Relaxed structures from a DFT study of CH3C(CH2)CH2 adsorbed on Al/Sc-terminated Al3Sc(111)

They can include metastable forms and reference structures, such as a clean host or a free molecule. Learned potentials proposed many of the starting structures, and made any amorphous part.

A slab (Al48C4H7Sc16), relaxed in rev-vdW-DF2 with the first 32 atoms held:
75
Lattice="11.5808 0 0 -5.7904 10.0292 0 0 0 25" pbc="T T F"
Sc 0 0 6
Al 2.895 0 6
Sc 5.79 0 6
Al 8.686 0 6
Al -1.448 2.507 6
Al 1.448 2.507 6
Al 4.343 2.507 6
Al 7.238 2.507 6
Sc -2.895 5.015 6
Al 0 5.015 6
Sc 2.895 5.015 6
Al 5.79 5.015 6
Al -4.343 7.522 6
Al -1.448 7.522 6
Al 1.448 7.522 6
Al 4.343 7.522 6
Al 1.448 0.836 8.364
Al 4.343 0.836 8.364
Al 7.238 0.836 8.364
Al 10.133 0.836 8.364
Sc 0 3.343 8.364
Al 2.895 3.343 8.364
Sc 5.79 3.343 8.364
Al 8.686 3.343 8.364
Al -1.448 5.85 8.364
Al 1.448 5.85 8.364
Al 4.343 5.85 8.364
Al 7.238 5.85 8.364
Sc -2.895 8.358 8.364
Al 0 8.358 8.364
Sc 2.895 8.358 8.364
Al 5.79 8.358 8.364
Sc 2.894 1.678 10.716
Sc 8.7 1.692 10.688
Al -2.909 6.71 10.746
Al 2.905 6.707 10.739
Sc 5.777 6.684 10.726
Al 0.007 1.719 10.763
Al 5.8 1.668 10.81
Al -1.413 4.173 10.768
Al 1.424 4.175 10.765
Al 4.373 4.156 10.76
Al 7.199 4.159 10.772
Sc 0.009 6.7 10.753
Al -4.318 9.174 10.752
Al -1.456 9.197 10.782
Al 1.464 9.194 10.826
Al 4.321 9.188 10.754
Sc 0.009 0.005 13.038
Sc 2.898 5.018 13.041
Al 8.752 0.028 13.107
Sc 8.672 5 13.05
Al -1.596 7.488 13.087
Al -2.942 9.985 13.139
Al 4.365 2.54 13.211
Al 7.238 2.519 13.196
Al 4.309 7.534 13.236
Al -1.416 2.532 13.256
Al 1.447 2.517 13.266
Al 0.003 4.998 13.251
Al 5.779 4.977 13.252
Al 1.499 7.542 13.294
Al 7.216 7.528 13.263
Sc 0.011 9.964 13.301
C 0.763 8.363 15.276
H -0.044 7.645 15.481
H -1.649 9.626 15.642
H 1.721 7.978 15.659
C 5.022 0.226 15.783
C 0.498 9.713 15.772
H 8.399 0.236 15.874
H 4.847 1.222 16.191
H 7.27 1.554 16.297
C 7.438 0.469 16.356
H 7.533 0.197 17.423

A slab (Al48C4H7Sc16), relaxed in rev-vdW-DF2 with the first 32 atoms held:
75
Lattice="11.5808 0 0 -5.7904 10.0292 0 0 0 25" pbc="T T F"
Sc 0 0 6
Al 2.895 0 6
Sc 5.79 0 6
Al 8.686 0 6
Al -1.448 2.507 6
Al 1.448 2.507 6
Al 4.343 2.507 6
Al 7.238 2.507 6
Sc -2.895 5.015 6
Al 0 5.015 6
Sc 2.895 5.015 6
Al 5.79 5.015 6
Al -4.343 7.522 6
Al -1.448 7.522 6
Al 1.448 7.522 6
Al 4.343 7.522 6
Al 1.448 0.836 8.364
Al 4.343 0.836 8.364
Al 7.238 0.836 8.364
Al 10.133 0.836 8.364
Sc 0 3.343 8.364
Al 2.895 3.343 8.364
Sc 5.79 3.343 8.364
Al 8.686 3.343 8.364
Al -1.448 5.85 8.364
Al 1.448 5.85 8.364
Al 4.343 5.85 8.364
Al 7.238 5.85 8.364
Sc -2.895 8.358 8.364
Al 0 8.358 8.364
Sc 2.895 8.358 8.364
Al 5.79 8.358 8.364
Sc 2.895 1.669 10.716
Al -1.433 4.183 10.742
Sc -0.004 6.7 10.73
Sc 5.793 6.663 10.686
Al 1.45 9.177 10.738
Al 0.001 1.675 10.778
Al 5.792 1.696 10.767
Sc 8.685 1.657 10.753
Al 4.37 4.149 10.76
Al 1.406 4.163 10.758
Al 7.204 4.151 10.772
Al -2.902 6.731 10.772
Al 2.893 6.704 10.752
Al -4.362 9.189 10.802
Al -1.496 9.176 10.765
Al 4.325 9.177 10.833
Sc 2.89 5.001 13.039
Sc -0.004 10.024 13.042
Al -1.402 2.653 13.078
Sc -2.906 5.034 13.05
Al 4.333 7.434 13.116
Al 1.433 2.562 13.151
Al 5.778 4.971 13.248
Al -4.334 7.529 13.185
Al 1.48 7.554 13.231
Al -2.893 9.996 13.209
Sc 11.513 0.025 13.298
Al 4.351 2.51 13.255
Al 7.216 2.504 13.262
Al 0.001 5.031 13.268
Al -1.476 7.54 13.266
Al 2.873 9.983 13.295
C 9.746 0.163 15.273
H 9.524 1.22 15.479
H 0.452 1.638 15.648
H 3.148 9.55 15.658
C 0.567 0.561 15.782
C 5.261 9.755 15.767
H 4.703 7.645 15.866
H 1.52 0.22 16.189
H 6.404 7.98 16.296
C 5.376 8.367 16.351
H 5.088 8.418 17.416

A slab (Al48C4H7Sc16), relaxed in rev-vdW-DF2 with the first 32 atoms held:
75
Lattice="11.5808 0 0 -5.7904 10.0292 0 0 0 25" pbc="T T F"
Sc 0 0 6
Al 2.895 0 6
Sc 5.79 0 6
Al 8.686 0 6
Al -1.448 2.507 6
Al 1.448 2.507 6
Al 4.343 2.507 6
Al 7.238 2.507 6
Sc -2.895 5.015 6
Al 0 5.015 6
Sc 2.895 5.015 6
Al 5.79 5.015 6
Al -4.343 7.522 6
Al -1.448 7.522 6
Al 1.448 7.522 6
Al 4.343 7.522 6
Al 1.448 0.836 8.364
Al 4.343 0.836 8.364
Al 7.238 0.836 8.364
Al 10.133 0.836 8.364
Sc 0 3.343 8.364
Al 2.895 3.343 8.364
Sc 5.79 3.343 8.364
Al 8.686 3.343 8.364
Al -1.448 5.85 8.364
Al 1.448 5.85 8.364
Al 4.343 5.85 8.364
Al 7.238 5.85 8.364
Sc -2.895 8.358 8.364
Al 0 8.358 8.364
Sc 2.895 8.358 8.364
Al 5.79 8.358 8.364
Sc 8.673 1.675 10.705
Al 1.418 4.173 10.75
Al -2.895 6.7 10.748
Sc -0.002 6.695 10.726
Sc 5.777 6.674 10.703
Al -1.463 9.173 10.74
Al -0.013 1.676 10.782
Sc 2.885 1.658 10.754
Al 5.778 1.695 10.763
Al -1.413 4.159 10.764
Al 4.361 4.156 10.768
Al 7.197 4.153 10.768
Al 2.887 6.72 10.76
Al -4.33 9.179 10.807
Al 1.482 9.18 10.762
Al 4.346 9.194 10.813
Sc 8.694 4.993 13.046
Sc -0.004 10.026 13.042
Al 1.391 2.628 13.106
Sc 2.894 5.028 13.051
Al -4.283 7.442 13.072
Al -1.435 2.53 13.181
Al 4.357 2.515 13.247
Al -1.46 7.539 13.239
Al 4.302 7.517 13.177
Al 2.868 10.014 13.202
Al 7.224 2.507 13.264
Al -0.013 5.02 13.259
Al 5.782 4.986 13.272
Al 1.474 7.546 13.251
Sc -5.721 9.999 13.291
Al -2.88 9.984 13.286
C 1.84 0.112 15.281
H 2.379 1.011 15.613
H 5.936 7.99 15.607
H -3.397 9.229 15.556
C 0.452 0.093 15.739
C 5.474 8.973 15.714
H 0.306 2.268 15.898
H 4.456 8.987 16.109
C -0.119 1.356 16.342
H 10.367 1.4 16.254
H 0.134 1.364 17.418

A slab (Al48C4H7Sc16), relaxed in rev-vdW-DF2 with the first 32 atoms held:
75
Lattice="11.5808 0 0 -5.7904 10.0292 0 0 0 25" pbc="T T F"
Sc 0 0 6
Al 2.895 0 6
Sc 5.79 0 6
Al 8.686 0 6
Al -1.448 2.507 6
Al 1.448 2.507 6
Al 4.343 2.507 6
Al 7.238 2.507 6
Sc -2.895 5.015 6
Al 0 5.015 6
Sc 2.895 5.015 6
Al 5.79 5.015 6
Al -4.343 7.522 6
Al -1.448 7.522 6
Al 1.448 7.522 6
Al 4.343 7.522 6
Al 1.448 0.836 8.364
Al 4.343 0.836 8.364
Al 7.238 0.836 8.364
Al 10.133 0.836 8.364
Sc 0 3.343 8.364
Al 2.895 3.343 8.364
Sc 5.79 3.343 8.364
Al 8.686 3.343 8.364
Al -1.448 5.85 8.364
Al 1.448 5.85 8.364
Al 4.343 5.85 8.364
Al 7.238 5.85 8.364
Sc -2.895 8.358 8.364
Al 0 8.358 8.364
Sc 2.895 8.358 8.364
Al 5.79 8.358 8.364
Sc 8.666 1.671 10.7
Al -1.442 4.183 10.744
Al 1.417 4.179 10.743
Sc 0.001 6.687 10.728
Sc 5.782 6.677 10.706
Al -1.466 9.177 10.746
Al -0.009 1.7 10.812
Sc 2.876 1.673 10.754
Al 5.779 1.71 10.773
Al 4.352 4.162 10.762
Al 7.194 4.162 10.768
Al -2.9 6.737 10.771
Al 2.898 6.732 10.768
Al -4.355 9.187 10.775
Al 1.465 9.177 10.754
Al 4.344 9.2 10.81
Sc 2.89 5.015 13.041
Sc 8.67 5.037 13.048
Al -1.498 2.608 13.072
Al -2.824 9.917 13.094
Sc 0.009 10.025 13.054
Al 4.35 2.533 13.245
Al 0.005 4.986 13.234
Al -4.323 7.536 13.182
Al 4.323 7.508 13.213
Al 2.865 9.994 13.159
Sc 0.008 0.075 13.287
Al 1.43 2.546 13.298
Al 7.214 2.519 13.274
Al 5.773 4.996 13.256
Al -1.439 7.51 13.272
Al 1.477 7.543 13.252
C 1.005 1.541 15.282
H 9.885 1.087 15.598
H 2.052 1.58 15.619
H 0.473 2.465 15.559
C 10.525 0.211 15.719
C 0.32 0.334 15.742
H -3.638 9.181 15.888
H 4.256 9.343 16.114
H 6.451 8.277 16.272
C -4.636 9.256 16.344
H -4.492 9.483 17.416
